Relaxed crystal structures

W3ReB4 (Imm2), relaxed in r2SCAN:
{"group": "Imm2", "cell": {"a": 3.105, "b": 3.123, "c": 16.922}, "sites": [["Re", "2a", 0, 0, 0.196], ["W", "2a", 0, 0, 0.8068], ["W", "2b", 0, 0.5, 0.0544], ["W", "2b", 0, 0.5, 0.4498], ["B", "2a", 0, 0, 0.3452], ["B", "2a", 0, 0, 0.6587], ["B", "2b", 0, 0.5, 0.5954], ["B", "2b", 0, 0.5, 0.9079]]}

RuOs3B4 (P-6m2), relaxed in r2SCAN:
{"group": "P-6m2", "cell": {"a": 5.754, "c": 2.861}, "sites": [["Ru", "1a", 0, 0, 0], ["Os", "3j", 0.4998, 0.5002, 0], ["B", "3k", 0.1668, 0.8332, 0.5], ["B", "1f", "2/3", "1/3", 0.5]]}

WOs3B4 (Fmm2), relaxed in r2SCAN:
{"group": "Fmm2", "cell": {"a": 5.812, "b": 5.785, "c": 10}, "sites": [["W", "4a", 0, 0, 0], ["Os", "4a", 0, 0, 0.4997], ["Os", "8c", 0, 0.2503, 0.2485], ["B", "8d", 0.2558, 0, 0.167], ["B", "8b", 0.25, 0.25, 0.4146]]}

WOs3B4 (P-6m2), relaxed in r2SCAN:
{"group": "P-6m2", "cell": {"a": 5.798, "c": 2.893}, "sites": [["W", "1a", 0, 0, 0], ["Os", "3j", 0.5007, 0.4993, 0], ["B", "3k", 0.1706, 0.8294, 0.5], ["B", "1f", "2/3", "1/3", 0.5]]}

ReOs3B4 (P-6m2), relaxed in PBEsol:
{"group": "P-6m2", "cell": {"a": 5.738, "c": 2.878}, "sites": [["Re", "1a", 0, 0, 0], ["Os", "3j", 0.5003, 0.4997, 0], ["B", "3k", 0.1667, 0.8333, 0.5], ["B", "1f", "2/3", "1/3", 0.5]]}

Os3IrB4 (P-6m2), relaxed in PBEsol:
{"group": "P-6m2", "cell": {"a": 5.795, "c": 2.831}, "sites": [["Ir", "1a", 0, 0, 0], ["Os", "3j", 0.5003, 0.4997, 0], ["B", "3k", 0.1709, 0.8291, 0.5], ["B", "1f", "2/3", "1/3", 0.5]]}

Os3IrB4 (Pmm2), relaxed in r2SCAN:
{"group": "Pmm2", "cell": {"a": 2.835, "b": 2.926, "c": 10.032}, "sites": [["Ir", "1a", 0, 0, 0], ["Os", "1b", 0, 0.5, 0.2512], ["Os", "1a", 0, 0, 0.5001], ["Os", "1b", 0, 0.5, 0.7483], ["B", "1c", 0.5, 0, 0.1724], ["B", "1d", 0.5, 0.5, 0.4184], ["B", "1c", 0.5, 0, 0.6657], ["B", "1d", 0.5, 0.5, 0.9121]]}

Os3IrB4 (Fmm2), relaxed in PBEsol:
{"group": "Fmm2", "cell": {"a": 5.656, "b": 5.795, "c": 10.042}, "sites": [["Ir", "4a", 0, 0, 0], ["Os", "4a", 0, 0, 0.4994], ["Os", "8c", 0, 0.2489, 0.2494], ["B", "8d", 0.2533, 0, 0.1684], ["B", "8b", 0.25, 0.25, 0.4142]]}

Os3IrB4 (Amm2), relaxed in r2SCAN:
{"group": "Amm2", "cell": {"a": 2.924, "b": 5.664, "c": 10.039}, "sites": [["Ir", "2a", 0, 0, 0], ["Os", "2b", 0.5, 0, 0.2507], ["Os", "2a", 0, 0, 0.5003], ["Os", "2b", 0.5, 0, 0.7489], ["B", "4d", 0, 0.2506, 0.169], ["B", "4e", 0.5, 0.2494, 0.4152]]}

ZrIr3B4 (P63/m), relaxed in PBEsol:
{"group": "P6_3/m", "cell": {"a": 7.528, "c": 3.524}, "sites": [["Zr", "2c", "1/3", "2/3", 0.25], ["Ir", "6h", 0.3282, 0.2563, 0.25], ["B", "6h", 0.4476, 0.0504, 0.25], ["B", "2b", 0, 0, 0]]}

Os3IrB4 (Pmm2), relaxed in r2SCAN:
{"group": "Pmm2", "cell": {"a": 2.927, "b": 5.663, "c": 5.015}, "sites": [["Ir", "1a", 0, 0, 0], ["Os", "1c", 0.5, 0, 0.5004], ["Os", "1b", 0, 0.5, 0.0011], ["Os", "1d", 0.5, 0.5, 0.4991], ["B", "2g", 0, 0.2502, 0.3383], ["B", "2h", 0.5, 0.2522, 0.8308]]}

Os3IrB4 (Pmm2), relaxed in r2SCAN:
{"group": "Pmm2", "cell": {"a": 2.847, "b": 2.845, "c": 10.303}, "sites": [["Ir", "1a", 0, 0, 0], ["Os", "1b", 0, 0.5, 0.2518], ["Os", "1d", 0.5, 0.5, 0.4985], ["Os", "1c", 0.5, 0, 0.747], ["B", "1a", 0, 0, 0.4158], ["B", "1b", 0, 0.5, 0.664], ["B", "1d", 0.5, 0.5, 0.9099], ["B", "1c", 0.5, 0, 0.1696]]}
